Relaxed surfaces of Sc3Os2GeSr (P4/nmm)

Miller indices refer to the conventional cell with roughly a = 4.6 Å, c = 14.0 Å. A slab's termination, or an adsorbate's site, needn't be the most stable one. Unless it was free, the lattice is the bulk crystal's, which may come from another functional.

A (001) slab (2 Ge, 4 Os, 6 Sc and 2 Sr atoms), relaxed in r2SCAN:
14
Lattice="4.6045 0 0 0 4.6045 0 0 0 26.98" pbc="T T F"
Sr 3.453 3.453 7.727
Ge 1.151 1.151 8.672
Sc 3.453 1.151 10.393
Sc 1.151 3.453 10.393
Os 1.151 1.151 11.881
Os 3.453 3.453 11.859
Sc 3.453 1.151 13.49
Sc 1.151 3.453 13.49
Os 1.151 1.151 15.121
Os 3.453 3.453 15.099
Sc 3.453 1.151 16.587
Sc 1.151 3.453 16.587
Ge 3.453 3.453 18.308
Sr 1.151 1.151 19.253

A (001) slab with Os4Sc6Sr2 beyond the crystal's formula (6 Ge, 16 Os, 24 Sc and 8 Sr atoms), relaxed in r2SCAN:
54
Lattice="4.6045 0 0 0 9.209 0 0 0 40.8487" pbc="T T F"
Sr 3.453 0.933 7.529
Sr 3.453 5.973 7.53
Ge 1.151 8.058 8.549
Sc 1.151 1.163 10.403
Sc 3.453 3.453 10.436
Sc 1.151 5.743 10.403
Sc 3.453 8.058 10.374
Os 3.453 1.158 11.835
Os 3.453 5.748 11.834
Os 1.151 8.058 11.838
Os 1.151 3.453 11.872
Sc 1.151 1.141 13.478
Sc 3.453 3.453 13.492
Sc 1.151 5.766 13.478
Sc 3.453 8.058 13.468
Os 3.453 1.15 15.089
Os 1.151 3.453 15.134
Os 3.453 5.756 15.088
Os 1.151 8.057 15.115
Sc 1.151 1.141 16.567
Sc 3.453 3.453 16.572
Sc 1.151 5.765 16.568
Sc 3.453 8.057 16.564
Ge 3.453 1.155 18.292
Ge 3.453 5.751 18.293
Sr 1.151 3.453 19.284
Sr 1.151 8.058 19.276
Sr 3.453 1.151 21.565
Sr 3.453 5.756 21.573
Ge 1.151 3.45 22.557
Ge 1.151 8.062 22.555
Sc 1.151 1.151 24.277
Sc 3.453 3.463 24.281
Sc 1.151 5.756 24.285
Sc 3.453 8.049 24.281
Os 3.453 1.151 25.715
Os 3.453 5.756 25.734
Os 1.151 3.454 25.76
Os 1.151 8.058 25.761
Sc 1.151 1.152 27.357
Sc 3.453 3.464 27.371
Sc 1.151 5.756 27.381
Sc 3.453 8.048 27.371
Os 3.453 1.151 28.977
Os 1.151 3.447 29.014
Os 3.453 5.756 29.011
Os 1.151 8.065 29.014
Sc 1.151 1.152 30.412
Sc 3.453 3.441 30.445
Sc 3.453 8.07 30.445
Sc 1.151 5.756 30.475
Ge 3.453 5.756 32.3
Sr 1.151 3.671 33.319
Sr 1.151 7.841 33.319

A (001) slab with Sr2 beyond the crystal's formula (2 Ge, 4 Os, 6 Sc and 4 Sr atoms), relaxed in r2SCAN:
16
Lattice="4.6045 0 0 0 4.6045 0 0 0 31.5575" pbc="T T F"
Sr 1.151 1.151 7.641
Sr 3.453 3.453 10.035
Ge 1.151 1.151 10.909
Sc 3.453 1.151 12.691
Sc 1.151 3.453 12.691
Os 3.453 3.453 14.14
Os 1.151 1.151 14.167
Sc 3.453 1.151 15.779
Sc 1.151 3.453 15.779
Os 1.151 1.151 17.417
Os 3.453 3.453 17.391
Sc 3.453 1.151 18.867
Sc 1.151 3.453 18.867
Ge 3.453 3.453 20.648
Sr 1.151 1.151 21.523
Sr 3.453 3.453 23.917

A (001) slab with Sr2 beyond the crystal's formula (4 Ge, 8 Os, 12 Sc and 6 Sr atoms), relaxed in r2SCAN:
30
Lattice="4.6045 0 0 0 9.209 0 0 0 31.5575" pbc="T T F"
Sr 1.151 3.458 7.744
Sr 3.453 1.024 10.003
Sr 3.453 5.882 10.001
Ge 1.151 3.45 10.877
Ge 1.151 8.059 11.014
Sc 1.151 1.159 12.687
Sc 3.453 3.45 12.662
Sc 1.151 5.747 12.684
Sc 3.453 8.059 12.712
Os 3.453 1.16 14.146
Os 3.453 5.746 14.142
Os 1.151 3.453 14.161
Os 1.151 8.058 14.175
Sc 1.151 1.154 15.787
Sc 3.453 3.451 15.771
Sc 1.151 5.753 15.773
Sc 3.453 8.06 15.785
Os 3.453 1.152 17.397
Os 1.151 3.445 17.412
Os 3.453 5.756 17.383
Os 1.151 8.068 17.415
Sc 1.151 5.754 18.846
Sc 1.151 1.154 18.895
Sc 3.453 3.446 18.871
Sc 3.453 8.067 18.874
Ge 3.453 5.755 20.543
Ge 3.453 1.154 20.681
Sr 1.151 3.581 21.555
Sr 1.151 7.932 21.556
Sr 3.453 1.146 23.814

A (001) slab with Sc2 beyond the crystal's formula (2 Ge, 4 Os, 8 Sc and 2 Sr atoms), relaxed in r2SCAN:
16
Lattice="4.6045 0 0 0 4.6045 0 0 0 29.2687" pbc="T T F"
Sc 3.453 1.151 7.688
Sc 1.151 3.453 7.688
Os 3.453 3.453 9.138
Os 1.151 1.151 9.176
Sc 3.453 1.151 10.73
Sc 1.151 3.453 10.73
Ge 3.453 3.453 12.492
Sr 1.151 1.151 13.474
Sr 3.453 3.453 15.795
Ge 1.151 1.151 16.777
Sc 3.453 1.151 18.539
Sc 1.151 3.453 18.539
Os 1.151 1.151 20.131
Os 3.453 3.453 20.092
Sc 3.453 1.151 21.581
Sc 1.151 3.453 21.581
